Relaxed point defects in HgMoO4 (C2/c)

Each is one defect in a periodic cell, named by the atoms that it adds and removes. Nearby atoms may have rearranged, and its site needn't be the most stable one. Unless it was free, the lattice is the bulk crystal's, which may come from another functional.

Hg in place of one O atom (Hg13Mo12O47, charge -3, atomic moments summing to 0.9 μB), loosely relaxed in r2SCAN:
72
Lattice="3.8391 0 -9.5336 5.6393 9.2039 0.0354 5.6393 -9.2039 0.0354" pbc="T T T"
Hg 12.6 -1.335 -9.461
O 10.337 -2.182 -9.423
O 10.567 3.544 -9.405
O 8.253 5.29 -9.397
O 9.527 9 -9.438
O 7.945 -0.784 -9.255
Hg 6.591 1.268 -9.104
O 13.114 1.719 -8.755
Mo 9.006 4.153 -8.371
Mo 8.945 -1.856 -8.319
Mo 8.771 -8.367 -7.935
O 7.423 -2.689 -7.384
Hg 11.195 1.24 -7.395
O 7.458 3.609 -7.328
O 9.97 5.146 -7.301
O 9.729 -7.162 -7.15
Hg 11.317 -4.628 -7.156
O 9.539 -3.632 -7.063
Hg 5.665 -1.745 -7.148
O 9.733 -0.848 -7.13
O 7.21 -5.391 -6.981
O 9.5 2.466 -6.98
O 3.912 -0.782 -6.898
O 7.189 0.754 -6.866
O 13.049 0.205 -6.764
O 7.301 6.626 -6.735
Mo 8.011 -4.263 -5.986
Mo 8.069 1.897 -5.89
Mo 8.109 7.743 -5.727
O 6.531 -3.649 -4.951
O 6.457 2.549 -4.975
O 8.945 -5.232 -4.903
O 11.79 1.927 -4.9
O 8.553 -2.389 -4.776
O 8.937 0.902 -4.814
Hg 10.391 4.515 -4.793
O 3.525 -2.406 -4.747
Hg 10.403 -1.58 -4.712
O 6.172 -0.771 -4.74
Hg 4.705 1.499 -4.727
O 8.536 3.632 -4.652
O 12.316 -0.959 -4.56
O 6.084 5.236 -4.59
O 3.019 0.341 -4.485
Mo 6.965 -8.173 -3.705
Mo 7.197 -1.662 -3.661
Mo 6.992 4.164 -3.579
O 7.718 -6.928 -2.754
O 7.992 -0.486 -2.749
O 11.209 0.409 -2.66
O 7.891 5.228 -2.569
O 5.711 -2.186 -2.524
O 5.411 3.646 -2.546
O 5.502 -4.85 -2.395
Hg 9.372 -4.446 -2.374
Hg 3.898 -1.328 -2.366
O 7.399 2.441 -2.395
O 7.783 -3.183 -2.272
O 5.004 0.905 -2.284
O 5.178 6.949 -2.221
O 2.069 -0.53 -2.111
Hg 9.502 2.182 -1.78
Mo 6.192 -3.754 -1.244
Mo 5.967 1.92 -1.238
Mo 6.253 7.883 -1.24
Hg 6.27 -6.935 -0.699
O 7.1 6.739 -0.261
O 7.222 -4.727 -0.233
O 4.569 -3.533 -0.225
O 6.75 0.778 -0.222
O 4.614 2.576 -0.122
Hg 8.52 4.518 -0.012

Hg in place of one Mo atom (Hg13Mo11O48, charge -4), loosely relaxed in r2SCAN:
72
Lattice="3.8391 0 -9.5336 5.6393 9.2039 0.0354 5.6393 -9.2039 0.0354" pbc="T T T"
Hg 12.326 -1.542 -9.474
Hg 6.612 1.445 -9.513
O 12.973 2.439 -9.457
O 8.141 -0.841 -9.37
O 10.408 3.589 -9.423
O 10.525 -2.475 -9.327
O 8.083 5.254 -9.322
Hg 9 -7.203 -8.323
Mo 9.001 -1.87 -8.306
Mo 9 4.187 -8.305
O 7.475 -2.477 -7.286
O 9.919 5.251 -7.286
O 9.856 -0.838 -7.241
O 5.019 2.445 -7.172
O 7.59 3.588 -7.189
Hg 5.673 -1.546 -7.143
Hg 11.391 1.448 -7.093
O 7.199 -5.208 -7.001
O 13.143 0.482 -7.029
O 7.349 0.725 -6.963
O 9.636 2.488 -6.974
Hg 5.765 4.628 -7.011
O 7.133 6.871 -6.999
O 9.546 -3.56 -6.934
O 3.919 -0.632 -6.902
Mo 7.986 8.009 -5.997
Mo 8.04 -4.16 -5.934
Mo 8.123 1.832 -5.893
Hg 4.424 1.59 -5.386
O 8.861 -5.234 -4.861
O 6.505 -3.538 -4.919
O 9.045 0.809 -4.854
O 8.823 6.955 -4.858
Hg 4.744 -4.567 -4.779
O 12.184 -0.59 -4.825
O 6.668 2.379 -4.848
O 6.379 -6.965 -4.669
O 8.587 -2.47 -4.552
Hg 10.384 -1.48 -4.572
O 6.224 -0.782 -4.591
O 8.689 3.566 -4.554
O 6.188 5.102 -4.569
O 3.035 0.449 -4.378
Mo 7.084 -8.06 -3.536
Mo 7.08 -1.829 -3.54
Mo 7.076 4.018 -3.541
O 11.136 0.453 -2.693
O 5.572 -2.475 -2.528
Hg 3.776 -1.484 -2.507
O 7.93 -0.778 -2.488
O 5.469 3.564 -2.523
O 7.967 5.098 -2.511
O 7.789 -6.965 -2.403
Hg 9.415 -4.567 -2.3
O 1.977 -0.593 -2.254
O 5.303 -5.241 -2.215
O 7.655 -3.536 -2.162
O 5.11 0.805 -2.214
O 7.488 2.375 -2.234
O 5.331 6.959 -2.224
Hg 9.704 1.589 -1.731
Mo 6.034 1.83 -1.181
Mo 6.121 -4.161 -1.147
Mo 6.171 8.011 -1.084
O 10.237 -0.619 -0.186
O 6.968 -5.204 -0.079
O 4.616 -3.562 -0.147
O 6.811 0.725 -0.112
O 4.524 2.49 -0.1
Hg 8.397 4.625 -0.069
O 7.019 6.867 -0.084
O 1.025 0.472 -0.041

Hg in place of one Mo atom (Hg13Mo11O48, charge -3, atomic moments summing to 0.9 μB), relaxed in r2SCAN:
72
Lattice="3.8391 0 -9.5336 5.6393 9.2039 0.0354 5.6393 -9.2039 0.0354" pbc="T T T"
Hg 12.313 -1.543 -9.458
Hg 6.629 1.485 -9.504
O 8.152 -0.849 -9.376
O 10.441 3.592 -9.398
O 10.519 -2.51 -9.319
O 8.098 5.267 -9.328
Hg 9.003 -7.429 -8.331
Mo 9 -1.887 -8.307
Mo 9.003 4.206 -8.303
O 7.477 -2.512 -7.299
O 9.906 5.269 -7.279
Hg 5.682 -1.546 -7.162
O 9.843 -0.845 -7.24
O 7.563 3.596 -7.208
Hg 11.379 1.495 -7.084
O 4.946 2.335 -7.15
Hg 5.705 4.525 -7.075
O 7.225 -5.254 -6.998
O 13.141 0.557 -7.05
O 7.181 6.955 -7.02
O 9.561 -3.586 -6.931
O 7.379 0.724 -6.914
O 9.622 2.52 -6.948
O 3.951 -0.583 -6.839
Mo 8.026 8.033 -5.956
Mo 8.051 -4.193 -5.928
Mo 8.132 1.857 -5.867
Hg 4.606 1.552 -5.168
O 8.885 -5.257 -4.861
O 6.522 -3.563 -4.918
O 12.159 -0.553 -4.856
O 6.645 2.431 -4.855
Hg 4.753 -4.573 -4.763
O 9.032 0.866 -4.775
O 8.797 6.935 -4.835
O 6.322 -6.951 -4.627
O 8.594 -2.483 -4.556
Hg 10.39 -1.502 -4.637
O 6.227 -0.798 -4.593
O 6.209 5.181 -4.6
O 8.664 3.607 -4.536
O 2.988 0.459 -4.437
Mo 7.089 -8.041 -3.527
Mo 7.078 -1.85 -3.543
Mo 7.072 4.122 -3.541
O 11.189 0.473 -2.607
O 5.563 -2.49 -2.531
O 7.925 -0.794 -2.489
O 5.489 3.6 -2.537
O 7.934 5.18 -2.481
O 7.858 -6.952 -2.428
Hg 3.769 -1.507 -2.446
Hg 9.401 -4.578 -2.315
O 5.122 0.854 -2.281
O 5.351 6.937 -2.251
O 5.282 -5.264 -2.223
O 7.638 -3.559 -2.166
O 1.998 -0.562 -2.215
O 7.505 2.429 -2.23
Hg 9.503 1.538 -1.999
Mo 6.11 -4.196 -1.157
Mo 6.023 1.85 -1.202
Mo 6.126 8.026 -1.123
O 4.599 -3.592 -0.154
O 10.204 -0.578 -0.243
O 6.79 0.724 -0.158
O 6.943 -5.251 -0.088
O 4.541 2.517 -0.116
O 6.965 6.938 -0.064
O 1.041 0.522 0.004
O 9.226 2.327 0.028
Hg 8.462 4.51 -0.011

Mo in place of one O atom (Hg12Mo13O47, charge +2), loosely relaxed in r2SCAN:
72
Lattice="3.8391 0 -9.5336 5.6393 9.2039 0.0354 5.6393 -9.2039 0.0354" pbc="T T T"
O 10.888 -5.318 -9.463
Hg 12.38 -1.47 -9.474
O 10.475 3.558 -9.352
O 8.098 5.269 -9.411
O 10.551 -2.525 -9.322
O 8.144 -0.869 -9.346
Hg 6.432 1.058 -9.187
Mo 9.038 -1.9 -8.286
Mo 8.955 4.21 -8.344
Mo 9.291 -8.09 -8.207
O 13.2 0.656 -7.363
O 7.515 -2.543 -7.274
Hg 11.396 1.605 -7.28
O 9.827 5.291 -7.328
O 9.876 -0.833 -7.241
O 4.345 2.257 -7.214
O 7.514 3.589 -7.237
Hg 5.714 -1.614 -7.116
O 7.217 -5.304 -7.008
O 12.813 -2.13 -7.032
O 3.985 -0.503 -7.02
Hg 5.758 4.621 -7.039
O 9.585 -3.614 -6.913
O 7.315 0.777 -6.943
O 9.608 2.532 -6.938
Mo 7.977 8.149 -6.008
Mo 8.057 -4.266 -5.927
Mo 8.138 1.886 -5.91
O 8.853 7.133 -4.952
O 8.855 -5.348 -4.852
O 6.522 -3.622 -4.913
O 12.118 -0.468 -4.89
O 6.612 2.486 -4.895
Hg 10.34 -1.521 -4.787
O 8.992 0.833 -4.826
Hg 10.376 4.611 -4.727
O 2.93 0.722 -4.637
Hg 4.826 1.556 -4.644
O 11.782 2.201 -4.563
O 6.22 5.241 -4.559
O 8.592 -2.558 -4.543
O 6.239 -0.849 -4.549
O 8.626 3.605 -4.536
Mo 7.082 -8.02 -3.621
Mo 7.069 -1.952 -3.54
Mo 7.089 4.19 -3.503
O 5.517 -2.615 -2.539
O 5.51 3.562 -2.525
O 7.925 5.274 -2.458
Hg 3.769 -1.542 -2.403
O 7.944 -0.955 -2.423
O 1.972 -0.522 -2.352
Hg 9.191 1.344 -2.435
O 7.657 -6.894 -2.337
O 11.224 0.738 -2.262
O 5.127 0.788 -2.265
Hg 3.772 4.584 -2.345
O 5.258 6.937 -2.316
O 5.184 -5.426 -2.188
O 7.582 -3.701 -2.166
O 7.513 2.477 -2.185
Mo 6.129 7.984 -1.289
Mo 6.077 -4.168 -1.138
Mo 5.954 1.831 -1.139
Mo 6.165 -6.711 -0.919
O 6.893 0.757 -0.156
O 7.033 7.026 -0.191
O 4.595 -3.65 -0.129
O 10.467 -0.491 -0.087
O 4.533 2.401 -0.09
O 4.545 -6.862 0.023
Hg 8.418 4.546 0.02

Mo in place of one O atom (Hg12Mo13O47, charge +4), loosely relaxed in r2SCAN:
72
Lattice="3.8391 0 -9.5336 5.6393 9.2039 0.0354 5.6393 -9.2039 0.0354" pbc="T T T"
O 8.299 -6.943 -9.449
O 10.548 -2.602 -9.361
Hg 12.424 -1.53 -9.428
O 8.178 -0.866 -9.355
O 8.043 5.287 -9.406
O 10.434 3.58 -9.344
Hg 6.436 1.122 -9.203
Mo 8.996 -1.911 -8.262
Mo 8.924 4.234 -8.345
Mo 9.238 -8.148 -8.169
O 9.923 -0.88 -7.259
O 13.173 0.621 -7.332
Hg 11.37 1.599 -7.286
O 4.333 2.247 -7.261
O 9.79 5.321 -7.33
O 7.508 -2.507 -7.238
O 7.485 3.584 -7.236
Hg 5.692 -1.617 -7.09
O 7.174 -5.303 -7.031
O 9.561 -3.666 -6.961
O 3.971 -0.499 -6.982
O 7.326 0.787 -6.985
Hg 5.739 4.6 -7.034
O 7.193 7.044 -7.049
O 9.596 2.559 -6.937
Mo 7.972 8.116 -5.965
Mo 8.043 -4.301 -5.947
Mo 8.143 1.881 -5.93
O 8.82 -5.391 -4.876
O 6.529 -3.62 -4.896
O 9.004 0.795 -4.852
O 6.654 2.474 -4.876
O 8.866 7.115 -4.906
Hg 10.407 -1.574 -4.805
O 12.152 -0.483 -4.845
Hg 10.375 4.616 -4.768
O 2.973 0.741 -4.669
O 8.636 -2.574 -4.585
Hg 4.861 1.573 -4.642
O 11.773 2.168 -4.585
O 6.237 5.235 -4.564
O 6.299 -0.854 -4.539
O 8.656 3.59 -4.517
Mo 7.151 -7.983 -3.649
Mo 7.164 -1.968 -3.582
Mo 7.116 4.206 -3.493
Hg 9.047 1.212 -2.569
O 5.534 -2.567 -2.504
O 5.523 3.567 -2.53
O 7.954 5.312 -2.471
O 7.655 -6.847 -2.385
Hg 3.785 -1.428 -2.43
O 8.02 -0.994 -2.416
O 1.946 -0.469 -2.351
O 5.163 0.787 -2.266
Hg 3.781 4.572 -2.348
O 5.274 6.973 -2.3
O 7.595 -3.681 -2.194
O 11.243 0.914 -2.142
O 7.538 2.549 -2.109
O 5.204 -5.364 -1.976
Mo 6.182 7.962 -1.251
Mo 6.036 -3.939 -1.186
Mo 5.961 1.846 -1.125
Mo 6.06 -6.868 -0.905
O 6.91 -5.383 -0.168
O 7.081 6.966 -0.195
O 4.542 -3.583 -0.131
O 6.901 0.768 -0.145
O 4.515 2.405 -0.095
O 10.527 -0.527 -0.038
Hg 8.369 4.578 0.002

Mo in place of one O atom (Hg12Mo13O47, charge +6), loosely relaxed in r2SCAN:
72
Lattice="3.8391 0 -9.5336 5.6393 9.2039 0.0354 5.6393 -9.2039 0.0354" pbc="T T T"
O 10.511 3.654 -9.45
O 8.148 5.37 -9.366
O 10.493 -2.487 -9.306
O 8.168 -0.79 -9.304
O 5.429 -1.039 -9.178
Mo 8.93 4.161 -8.458
Mo 8.925 -1.92 -8.295
Mo 8.256 -6.991 -7.86
Mo 5.44 0.281 -7.903
O 4.394 1.919 -7.641
O 7.443 3.487 -7.435
Hg 10.988 0.969 -7.302
O 7.548 -2.674 -7.246
O 13.103 0.708 -7.249
Hg 5.852 4.685 -7.166
O 9.827 5.068 -7.235
O 7.606 -5.503 -7.072
O 9.815 -0.935 -7.127
O 6.919 0.696 -7.123
O 9.422 2.339 -7.055
O 7.406 7.125 -7.106
O 9.716 -3.6 -6.83
O 4.154 -0.482 -6.807
Hg 5.45 -2.521 -6.613
Mo 8.067 2.037 -5.859
Mo 8.107 8.071 -5.872
Mo 8.326 -4.171 -5.75
O 6.442 2.589 -5.074
O 8.645 0.697 -5.02
O 9.102 -5.388 -4.867
O 6.668 -3.903 -4.905
O 12.206 -0.641 -4.855
O 8.955 6.965 -4.881
O 6.241 -1.149 -4.809
Hg 10.432 -1.617 -4.735
O 2.911 0.651 -4.704
O 11.656 2.048 -4.715
O 8.611 3.478 -4.665
O 6.322 5.355 -4.662
Hg 4.901 -4.952 -4.574
Hg 4.781 1.515 -4.574
O 8.685 -2.65 -4.492
Mo 7.026 -8.037 -3.668
Mo 7.071 4.25 -3.585
Mo 7.065 -1.949 -3.508
O 7.72 -6.84 -2.646
O 7.856 -0.737 -2.618
O 11.124 0.422 -2.556
O 5.553 3.697 -2.582
O 8.048 5.248 -2.6
O 5.55 -2.466 -2.502
Hg 9.331 1.455 -2.354
Hg 9.431 -4.518 -2.286
Hg 3.797 -1.413 -2.328
O 2.018 -0.376 -2.256
O 5.192 0.876 -2.303
O 7.578 2.495 -2.301
O 5.257 -5.228 -2.205
O 7.64 -3.545 -2.171
O 5.789 6.735 -1.824
Mo 6.07 1.921 -1.225
Mo 6.104 8.264 -1.231
Mo 6.086 -4.153 -1.141
Hg 2.448 1.846 -0.401
O 10.249 -0.483 -0.294
O 4.593 2.605 -0.261
O 6.905 0.845 -0.157
O 6.924 -5.207 -0.071
O 4.557 -3.552 -0.125
Hg 8.364 4.748 -0.101
Hg 8.431 -1.482 -0.003
O 9.725 2.385 0.059

Mo in place of one O atom (Hg12Mo13O47, charge +8), loosely relaxed in r2SCAN:
72
Lattice="3.8391 0 -9.5336 5.6393 9.2039 0.0354 5.6393 -9.2039 0.0354" pbc="T T T"
O 10.987 0.897 -9.47
O 10.519 3.743 -9.489
Hg 6.676 -4.53 -9.429
O 8.164 5.439 -9.445
O 8.08 -0.89 -9.299
O 8.425 -6.97 -9.223
O 10.891 -5.385 -9.244
O 10.537 -2.592 -9.032
O 5.216 1.083 -8.805
Mo 8.931 -8.392 -8.491
Mo 8.932 4.231 -8.531
Mo 8.946 -1.92 -8.157
Mo 5.758 2.693 -7.964
O 7.284 3.681 -7.467
O 7.403 -2.589 -7.223
O 13.263 0.687 -7.218
O 9.649 5.045 -7.184
O 9.696 -0.802 -7.12
O 9.537 2.31 -7.102
O 7.426 7.25 -7.117
Hg 5.801 -1.404 -7.002
Hg 11.564 1.859 -7.032
O 9.468 -3.62 -6.874
Hg 11.593 -3.498 -6.868
O 4.077 -0.322 -6.888
O 7.155 -5.327 -6.836
O 4.545 2.832 -6.804
O 6.796 1.336 -6.615
Mo 8.318 1.889 -5.877
Mo 8.055 -4.268 -5.79
Mo 8.229 8.166 -5.846
Hg 10.309 4.728 -4.965
O 12.206 -0.542 -4.898
O 8.888 0.655 -4.878
O 8.973 6.951 -4.894
O 8.888 -5.305 -4.684
O 6.558 -3.652 -4.706
Hg 10.371 -1.501 -4.712
O 8.397 3.38 -4.674
O 6.342 5.124 -4.672
O 2.941 0.57 -4.608
O 6.18 -6.95 -4.483
O 8.609 -2.534 -4.483
O 6.227 -0.854 -4.421
Hg 4.563 1.854 -4.162
Mo 6.966 -8.159 -3.586
Mo 7.115 -1.928 -3.455
Mo 7.111 4.2 -3.452
O 5.502 3.398 -2.785
O 11.126 0.313 -2.549
Hg 3.78 -1.848 -2.448
O 1.947 -0.88 -2.386
O 8.004 -0.885 -2.365
Hg 3.761 4.532 -2.357
O 7.898 5.315 -2.447
O 5.641 -2.652 -2.337
Hg 9.412 1.438 -2.347
O 2.26 1.877 -2.348
O 5.268 6.573 -2.325
O 7.703 2.547 -2.172
O 5.446 0.809 -2.094
O 5.502 -5.444 -1.984
O 7.71 -3.613 -1.863
Mo 6.083 7.747 -1.4
Mo 6.143 -4.208 -1.056
Mo 6.268 1.903 -1.012
Hg 3.265 0.694 -0.815
O 10.373 -0.507 -0.165
O 4.651 -3.659 -0.069
Hg 8.302 -1.408 -0.113
O 4.665 2.522 -0.117
O 6.854 6.966 -0.106

Mo in place of one O atom (Hg12Mo13O47, charge -2), loosely relaxed in r2SCAN:
72
Lattice="3.8391 0 -9.5336 5.6393 9.2039 0.0354 5.6393 -9.2039 0.0354" pbc="T T T"
O 8.497 -6.796 -9.5
O 8.138 -0.957 -9.469
O 10.4 0.876 -9.467
O 9.255 8.735 -9.368
O 10.48 -2.635 -9.323
O 10.445 3.603 -9.291
O 8.15 5.39 -9.298
Hg 6.489 1.105 -9.199
Mo 8.993 -2.003 -8.381
Mo 9.386 -7.973 -8.257
Mo 8.954 4.265 -8.284
O 7.426 -2.665 -7.411
O 9.756 -0.937 -7.266
O 13.331 0.849 -7.339
Hg 11.435 1.622 -7.261
Hg 5.674 -1.616 -7.194
O 4.545 2.336 -7.243
O 7.531 3.628 -7.177
Hg 5.742 4.6 -7.159
O 9.878 5.284 -7.223
O 7.209 -5.397 -7.02
O 9.555 -3.686 -7.023
O 12.789 -1.836 -7.046
O 7.3 0.765 -6.882
O 9.596 2.493 -6.898
O 4.062 -0.373 -6.846
Mo 8.074 -4.314 -5.997
Mo 8.031 8.299 -5.926
Mo 8.155 1.841 -5.83
O 6.536 -3.745 -4.972
O 8.947 -5.335 -4.928
O 8.766 7.106 -4.944
Hg 10.316 -1.487 -4.788
O 12.07 -0.396 -4.842
O 9.013 0.785 -4.792
O 6.599 2.391 -4.797
O 8.557 -2.565 -4.729
O 5.968 -1.067 -4.727
Hg 4.744 1.55 -4.679
Hg 10.387 4.49 -4.679
O 2.871 0.749 -4.613
O 11.706 2.275 -4.558
O 6.219 5.161 -4.555
O 8.601 3.537 -4.527
Mo 6.953 -2.057 -3.717
Mo 6.915 -7.946 -3.525
Mo 7.086 4.124 -3.484
O 7.841 -0.873 -2.879
O 5.462 -2.677 -2.61
Hg 3.791 -1.527 -2.459
O 5.499 3.638 -2.468
O 7.983 5.224 -2.51
O 7.886 -6.677 -2.432
O 2.028 -0.492 -2.369
O 5.194 -5.462 -2.302
Hg 9.358 -4.598 -2.348
O 7.574 -3.602 -2.255
O 5.069 0.852 -2.215
O 5.214 7.043 -2.182
O 11.203 0.72 -2.121
O 7.484 2.468 -2.049
Hg 8.916 0.841 -1.542
Mo 6.3 -6.753 -1.202
Mo 6.119 -4.243 -1.17
Mo 6.303 7.966 -1.218
Mo 5.858 1.941 -1.105
O 1.632 -2.347 -0.349
O 4.583 -3.763 -0.193
O 7.174 -5.305 -0.051
O 4.439 2.627 -0.116
Hg 8.467 -1.249 0.007
Hg 8.464 4.405 -0.009

Mo in place of one O atom (Hg12Mo13O47, charge +3, atomic moments summing to 0.9 μB), loosely relaxed in r2SCAN:
72
Lattice="3.8391 0 -9.5336 5.6393 9.2039 0.0354 5.6393 -9.2039 0.0354" pbc="T T T"
Hg 12.387 -1.481 -9.45
O 8.361 -6.931 -9.442
O 10.469 3.579 -9.364
O 8.076 5.277 -9.418
O 10.546 -2.53 -9.349
O 8.167 -0.827 -9.325
Hg 6.456 1.082 -9.149
Mo 8.94 4.216 -8.36
Mo 9.015 -1.89 -8.268
Mo 9.278 -8.162 -8.152
O 7.516 -2.53 -7.265
O 13.186 0.604 -7.321
Hg 11.393 1.595 -7.266
O 7.495 3.581 -7.26
O 9.815 5.298 -7.339
O 9.911 -0.862 -7.232
O 4.345 2.211 -7.193
Hg 5.694 -1.651 -7.101
Hg 5.74 4.591 -7.066
O 7.2 -5.313 -7.026
O 9.573 -3.652 -6.952
O 3.963 -0.55 -6.993
O 7.333 0.771 -6.953
O 7.17 7.018 -7.033
O 9.61 2.547 -6.94
Mo 7.959 8.101 -5.973
Mo 8.048 -4.287 -5.945
Mo 8.152 1.884 -5.914
O 8.826 -5.363 -4.857
O 6.518 -3.612 -4.927
O 12.133 -0.487 -4.855
O 6.632 2.489 -4.897
O 8.849 7.102 -4.907
Hg 10.373 -1.546 -4.787
O 9.003 0.825 -4.834
Hg 10.37 4.623 -4.785
O 8.607 -2.549 -4.587
O 6.24 -0.847 -4.575
O 2.956 0.72 -4.64
Hg 4.852 1.551 -4.631
O 11.78 2.175 -4.565
O 6.22 5.241 -4.573
O 8.643 3.603 -4.539
Mo 7.117 -8.022 -3.63
Mo 7.127 -1.923 -3.583
Mo 7.09 4.195 -3.514
O 5.535 -2.548 -2.518
O 7.965 -0.911 -2.462
Hg 9.18 1.348 -2.46
O 5.508 3.565 -2.535
O 7.941 5.278 -2.478
Hg 3.768 -1.477 -2.422
O 1.948 -0.515 -2.358
Hg 3.767 4.589 -2.357
O 7.637 -6.909 -2.337
O 5.138 0.784 -2.253
O 5.256 6.925 -2.304
O 7.608 -3.619 -2.201
O 11.219 0.757 -2.209
O 7.514 2.493 -2.191
O 5.254 -5.342 -2.017
Mo 6.13 7.97 -1.277
Mo 6.056 -3.982 -1.186
Mo 5.964 1.84 -1.135
Mo 6.133 -6.908 -0.84
O 6.911 0.774 -0.151
O 7.062 7.019 -0.196
O 6.953 -5.288 -0.148
O 4.555 -3.559 -0.148
O 10.472 -0.535 -0.052
O 4.54 2.412 -0.089
Hg 8.385 4.612 0.009

Mo in place of one O atom (Hg12Mo13O47, charge +1, atomic moments summing to 0.9 μB), loosely relaxed in r2SCAN:
72
Lattice="3.8391 0 -9.5336 5.6393 9.2039 0.0354 5.6393 -9.2039 0.0354" pbc="T T T"
O 10.87 -5.241 -9.421
Hg 12.365 -1.404 -9.446
O 8.118 5.235 -9.405
O 10.548 -2.482 -9.323
O 8.13 -0.847 -9.333
O 10.503 3.535 -9.333
Hg 6.422 1.029 -9.179
Mo 9.029 -1.887 -8.288
Mo 8.975 4.188 -8.331
Mo 9.31 -8.044 -8.25
O 13.226 0.673 -7.401
O 7.519 -2.544 -7.272
Hg 11.419 1.61 -7.265
O 9.857 5.278 -7.328
O 9.866 -0.822 -7.237
O 4.344 2.291 -7.227
O 7.529 3.591 -7.217
O 12.846 -2.106 -7.053
Hg 5.723 -1.616 -7.149
O 7.241 -5.3 -7.008
O 4.018 -0.493 -7.048
Hg 5.77 4.628 -7.035
O 9.596 -3.594 -6.898
O 7.322 0.768 -6.917
O 9.617 2.52 -6.914
Mo 8.057 8.152 -6.025
Mo 8.065 -4.255 -5.92
Mo 8.14 1.878 -5.883
O 12.132 -0.489 -4.966
O 8.891 7.094 -4.969
O 6.522 -3.623 -4.912
O 6.598 2.466 -4.879
O 8.862 -5.325 -4.837
Hg 10.361 -1.536 -4.81
O 8.992 0.825 -4.804
Hg 4.74 -4.606 -4.739
O 2.947 0.668 -4.704
Hg 4.793 1.539 -4.683
O 6.243 -0.841 -4.57
O 11.705 2.214 -4.584
O 8.592 -2.54 -4.55
O 8.618 3.599 -4.515
O 6.195 5.213 -4.545
Mo 6.979 -8.097 -3.72
Mo 7.068 -1.934 -3.549
Mo 7.068 4.16 -3.49
O 5.51 -2.583 -2.552
O 5.493 3.532 -2.501
Hg 3.741 -1.541 -2.438
O 7.924 -0.937 -2.423
O 1.932 -0.557 -2.395
Hg 9.21 1.36 -2.36
O 7.9 5.247 -2.447
O 7.592 -6.937 -2.284
Hg 3.749 4.551 -2.342
O 5.208 6.942 -2.32
O 7.59 -3.669 -2.175
O 5.125 0.749 -2.22
O 11.207 0.758 -2.181
O 7.495 2.448 -2.193
O 5.17 -5.38 -2.148
Mo 6.097 7.991 -1.303
Mo 6.099 -4.118 -1.126
Mo 5.954 1.806 -1.124
Mo 6.245 -6.652 -0.966
O 7.024 7.035 -0.215
O 4.587 -3.608 -0.126
O 10.467 -0.503 -0.065
O 6.915 0.741 -0.142
O 4.55 2.385 -0.061
O 4.568 -6.889 -0.04
Hg 8.45 4.524 0.03

Mo in place of one O atom (Hg12Mo13O47, charge +5, atomic moments summing to 0.9 μB), loosely relaxed in r2SCAN:
72
Lattice="3.8391 0 -9.5336 5.6393 9.2039 0.0354 5.6393 -9.2039 0.0354" pbc="T T T"
O 13.599 2.421 -9.444
O 10.529 3.645 -9.422
O 10.485 -2.455 -9.321
O 8.113 -0.797 -9.306
O 8.16 5.361 -9.325
O 5.308 -1.077 -9.173
Mo 8.93 4.134 -8.429
Mo 8.915 -1.914 -8.317
Mo 5.5 0.405 -7.901
Mo 8.24 -6.963 -7.817
O 4.364 1.958 -7.557
O 7.447 3.485 -7.387
O 7.541 -2.704 -7.275
O 13.105 0.699 -7.28
Hg 10.997 0.943 -7.256
Hg 5.861 4.7 -7.152
O 9.849 5.002 -7.192
O 9.764 -0.92 -7.134
O 7.329 7.084 -7.091
O 7.557 -5.498 -7.035
O 6.961 0.699 -7.043
O 9.42 2.309 -7.033
O 4.12 -0.587 -6.893
O 9.708 -3.601 -6.843
Hg 5.451 -2.45 -6.793
Mo 8.161 8.028 -5.923
Mo 8.314 -4.153 -5.758
Mo 8.086 2.025 -5.817
O 8.699 0.712 -4.954
O 6.456 2.566 -5.007
O 9.085 -5.364 -4.858
O 6.648 -3.823 -4.932
O 12.223 -0.621 -4.909
O 8.934 6.912 -4.884
O 6.232 -1.084 -4.8
O 11.677 2.065 -4.751
Hg 10.466 -1.613 -4.724
O 2.926 0.607 -4.737
Hg 4.904 -4.905 -4.614
Hg 4.775 1.484 -4.589
O 8.622 3.487 -4.649
O 6.304 5.33 -4.632
O 8.691 -2.619 -4.518
Mo 7.022 -8.059 -3.706
Mo 7.068 4.232 -3.559
Mo 7.05 -1.929 -3.54
O 7.777 -6.873 -2.699
O 7.854 -0.742 -2.625
O 11.147 0.442 -2.581
O 8.062 5.235 -2.593
O 5.544 -2.464 -2.526
O 5.558 3.697 -2.541
Hg 3.77 -1.442 -2.368
Hg 9.436 -4.512 -2.267
O 1.999 -0.413 -2.301
O 5.205 0.885 -2.282
Hg 9.355 1.456 -2.321
O 7.594 2.496 -2.268
O 5.289 -5.237 -2.223
O 7.648 -3.536 -2.176
O 5.791 6.715 -1.774
Mo 6.096 -4.148 -1.155
Mo 6.083 1.918 -1.195
Mo 6.109 8.255 -1.186
Hg 2.426 1.774 -0.474
O 10.185 -0.401 -0.39
O 4.611 2.593 -0.228
O 6.932 -5.176 -0.066
O 4.557 -3.543 -0.15
O 6.915 0.835 -0.129
Hg 8.368 4.748 -0.089
Hg 8.433 -1.46 -0.031
